Relaxed structures: Fm-3m Cu(100) on P4/mmm TiAl(110)

5 cells of Cu(100) on 2 of TiAl(110), with [031] along [1-1-1]; the film is strained by +1.8% and −0.5% in the plane and −0.8% along its normal. The learned potential PET-MAD placed the film on the substrate, for up to three pairs of terminations. DFT then relaxed up to 6 Å on each side of the interface, with the rest of the substrate held and the rest of the film rigid, and the same atoms of each slab alone.

The strained slab of Fm-3m Cu(100) alone (Cu35), relaxed in r2SCAN+rVV10:
35
Lattice="3.9686 4.0613 0 -3.9686 4.0613 0 0 0 24" pbc="T T F"
Cu -0.384 0.825 6.765
Cu 0.41 3.261 6.765
Cu -1.971 4.074 6.765
Cu 1.204 5.699 6.765
Cu -1.177 6.511 6.765
Cu 1.204 1.638 8.475
Cu -1.177 2.45 8.475
Cu 1.997 4.074 8.475
Cu -0.384 4.886 8.475
Cu 0.41 7.324 8.476
Cu -0.384 0.826 10.24
Cu 0.41 3.262 10.241
Cu -1.971 4.075 10.241
Cu 1.204 5.699 10.24
Cu -1.177 6.511 10.24
Cu 1.204 1.638 12.001
Cu -1.177 2.45 12.001
Cu 1.998 4.075 12.001
Cu -0.383 4.887 12.001
Cu 0.41 7.324 12.001
Cu -0.384 0.826 13.739
Cu 0.41 3.262 13.739
Cu -1.971 4.075 13.739
Cu 1.204 5.699 13.739
Cu -1.177 6.511 13.739
Cu 1.203 1.636 15.504
Cu -1.179 2.448 15.504
Cu 1.996 4.072 15.504
Cu -0.385 4.885 15.504
Cu 0.409 7.321 15.504
Cu -0.384 0.822 17.207
Cu 0.41 3.259 17.207
Cu -1.971 4.071 17.207
Cu 1.204 5.696 17.207
Cu -1.178 6.508 17.207
